Relaxed structures: SrRh2B2N

Hydrostatic pressure was applied to SrRh2B2N. The atoms and the lattice relaxed at each pressure.

SrRh2B2N (I4/mmm), relaxed in LDA (VASP):
{"group": "I4/mmm", "cell": {"a": 3.792, "c": 10.107}, "sites": [["B", "4e", 0, 0, 0.359], ["N", "2b", 0, 0, 0.5], ["Rh", "4d", 0, 0.5, 0.25], ["Sr", "2a", 0, 0, 0]]}

SrRh2B2N (I4/mmm), relaxed in optPBE-vdW (VASP):
{"group": "I4/mmm", "cell": {"a": 3.887, "c": 10.222}, "sites": [["B", "4e", 0, 0, 0.3594], ["N", "2b", 0, 0, 0.5], ["Rh", "4d", 0, 0.5, 0.25], ["Sr", "2a", 0, 0, 0]]}

SrRh2B2N (I4/mmm), relaxed in HSEsol (our DFT code):
{"group": "I4/mmm", "cell": {"a": 3.82, "c": 9.99}, "sites": [["B", "4e", 0, 0, 0.3572], ["N", "2b", 0, 0, 0.5], ["Rh", "4d", 0, 0.5, 0.25], ["Sr", "2a", 0, 0, 0]]}

SrRh2B2N (I4/mmm), relaxed in optB88-vdW (CP2K):
{"group": "I4/mmm", "cell": {"a": 3.873, "c": 10.272}, "sites": [["B", "4e", 0, 0, 0.3596], ["N", "2b", 0, 0, 0.5], ["Rh", "4d", 0, 0.5, 0.25], ["Sr", "2a", 0, 0, 0]]}

SrRh2B2N (I4/mmm), at 2.5 GPa, relaxed in r2SCAN (our DFT code):
{"group": "I4/mmm", "cell": {"a": 3.834, "c": 10.111}, "sites": [["B", "4e", 0, 0, 0.3586], ["N", "2b", 0, 0, 0.5], ["Rh", "4d", 0, 0.5, 0.25], ["Sr", "2a", 0, 0, 0]]}

SrRh2B2N (I4/mmm), at 2.5 GPa, relaxed in PBEsol (our DFT code):
{"group": "I4/mmm", "cell": {"a": 3.799, "c": 10.119}, "sites": [["B", "4e", 0, 0, 0.3586], ["N", "2b", 0, 0, 0.5], ["Rh", "4d", 0, 0.5, 0.25], ["Sr", "2a", 0, 0, 0]]}

SrRh2B2N (I4/mmm), at 2.5 GPa, relaxed in LDA (VASP):
{"group": "I4/mmm", "cell": {"a": 3.776, "c": 10.072}, "sites": [["B", "4e", 0, 0, 0.3589], ["N", "2b", 0, 0, 0.5], ["Rh", "4d", 0, 0.5, 0.25], ["Sr", "2a", 0, 0, 0]]}

SrRh2B2N (I4/mmm), at 2.5 GPa, relaxed in optPBE-vdW (VASP):
{"group": "I4/mmm", "cell": {"a": 3.867, "c": 10.181}, "sites": [["B", "4e", 0, 0, 0.3592], ["N", "2b", 0, 0, 0.5], ["Rh", "4d", 0, 0.5, 0.25], ["Sr", "2a", 0, 0, 0]]}

SrRh2B2N (I4/mmm), at 2.5 GPa, relaxed in HSE06 (our DFT code):
{"group": "I4/mmm", "cell": {"a": 3.835, "c": 9.992}, "sites": [["B", "4e", 0, 0, 0.3573], ["N", "2b", 0, 0, 0.5], ["Rh", "4d", 0, 0.5, 0.25], ["Sr", "2a", 0, 0, 0]]}

SrRh2B2N (I4/mmm), at 2.5 GPa, relaxed in HSEsol (our DFT code):
{"group": "I4/mmm", "cell": {"a": 3.804, "c": 9.954}, "sites": [["B", "4e", 0, 0, 0.357], ["N", "2b", 0, 0, 0.5], ["Rh", "4d", 0, 0.5, 0.25], ["Sr", "2a", 0, 0, 0]]}

SrRh2B2N (I4/mmm), at 5 GPa, relaxed in r2SCAN (our DFT code):
{"group": "I4/mmm", "cell": {"a": 3.817, "c": 10.075}, "sites": [["B", "4e", 0, 0, 0.3584], ["N", "2b", 0, 0, 0.5], ["Rh", "4d", 0, 0.5, 0.25], ["Sr", "2a", 0, 0, 0]]}

SrRh2B2N (I4/mmm), at 5 GPa, relaxed in PBEsol (our DFT code):
{"group": "I4/mmm", "cell": {"a": 3.783, "c": 10.083}, "sites": [["B", "4e", 0, 0, 0.3584], ["N", "2b", 0, 0, 0.5], ["Rh", "4d", 0, 0.5, 0.25], ["Sr", "2a", 0, 0, 0]]}

SrRh2B2N (I4/mmm), at 5 GPa, relaxed in LDA (VASP):
{"group": "I4/mmm", "cell": {"a": 3.761, "c": 10.038}, "sites": [["B", "4e", 0, 0, 0.3587], ["N", "2b", 0, 0, 0.5], ["Rh", "4d", 0, 0.5, 0.25], ["Sr", "2a", 0, 0, 0]]}

SrRh2B2N (I4/mmm), at 5 GPa, relaxed in optPBE-vdW (VASP):
{"group": "I4/mmm", "cell": {"a": 3.848, "c": 10.143}, "sites": [["B", "4e", 0, 0, 0.359], ["N", "2b", 0, 0, 0.5], ["Rh", "4d", 0, 0.5, 0.25], ["Sr", "2a", 0, 0, 0]]}

SrRh2B2N (I4/mmm), at 5 GPa, relaxed in HSE06 (our DFT code):
{"group": "I4/mmm", "cell": {"a": 3.818, "c": 9.958}, "sites": [["B", "4e", 0, 0, 0.3571], ["N", "2b", 0, 0, 0.5], ["Rh", "4d", 0, 0.5, 0.25], ["Sr", "2a", 0, 0, 0]]}

SrRh2B2N (I4/mmm), at 5 GPa, relaxed in HSEsol (our DFT code):
{"group": "I4/mmm", "cell": {"a": 3.788, "c": 9.921}, "sites": [["B", "4e", 0, 0, 0.3569], ["N", "2b", 0, 0, 0.5], ["Rh", "4d", 0, 0.5, 0.25], ["Sr", "2a", 0, 0, 0]]}

SrRh2B2N (I4/mmm), at 10 GPa, relaxed in r2SCAN (our DFT code):
{"group": "I4/mmm", "cell": {"a": 3.786, "c": 10.007}, "sites": [["B", "4e", 0, 0, 0.3581], ["N", "2b", 0, 0, 0.5], ["Rh", "4d", 0, 0.5, 0.25], ["Sr", "2a", 0, 0, 0]]}

SrRh2B2N (I4/mmm), at 10 GPa, relaxed in PBEsol (our DFT code):
{"group": "I4/mmm", "cell": {"a": 3.754, "c": 10.015}, "sites": [["B", "4e", 0, 0, 0.3581], ["N", "2b", 0, 0, 0.5], ["Rh", "4d", 0, 0.5, 0.25], ["Sr", "2a", 0, 0, 0]]}

SrRh2B2N (I4/mmm), at 10 GPa, relaxed in LDA (VASP):
{"group": "I4/mmm", "cell": {"a": 3.733, "c": 9.974}, "sites": [["B", "4e", 0, 0, 0.3585], ["N", "2b", 0, 0, 0.5], ["Rh", "4d", 0, 0.5, 0.25], ["Sr", "2a", 0, 0, 0]]}

SrRh2B2N (I4/mmm), at 10 GPa, relaxed in optPBE-vdW (VASP):
{"group": "I4/mmm", "cell": {"a": 3.815, "c": 10.071}, "sites": [["B", "4e", 0, 0, 0.3587], ["N", "2b", 0, 0, 0.5], ["Rh", "4d", 0, 0.5, 0.25], ["Sr", "2a", 0, 0, 0]]}

SrRh2B2N (I4/mmm), at 10 GPa, relaxed in HSE06 (our DFT code):
{"group": "I4/mmm", "cell": {"a": 3.787, "c": 9.894}, "sites": [["B", "4e", 0, 0, 0.3568], ["N", "2b", 0, 0, 0.5], ["Rh", "4d", 0, 0.5, 0.25], ["Sr", "2a", 0, 0, 0]]}

SrRh2B2N (I4/mmm), at 10 GPa, relaxed in HSEsol (our DFT code):
{"group": "I4/mmm", "cell": {"a": 3.76, "c": 9.858}, "sites": [["B", "4e", 0, 0, 0.3566], ["N", "2b", 0, 0, 0.5], ["Rh", "4d", 0, 0.5, 0.25], ["Sr", "2a", 0, 0, 0]]}

SrRh2B2N (I4/mmm), at 10 GPa, relaxed in optB88-vdW (CP2K):
{"group": "I4/mmm", "cell": {"a": 3.805, "c": 10.115}, "sites": [["B", "4e", 0, 0, 0.3588], ["N", "2b", 0, 0, 0.5], ["Rh", "4d", 0, 0.5, 0.25], ["Sr", "2a", 0, 0, 0]]}
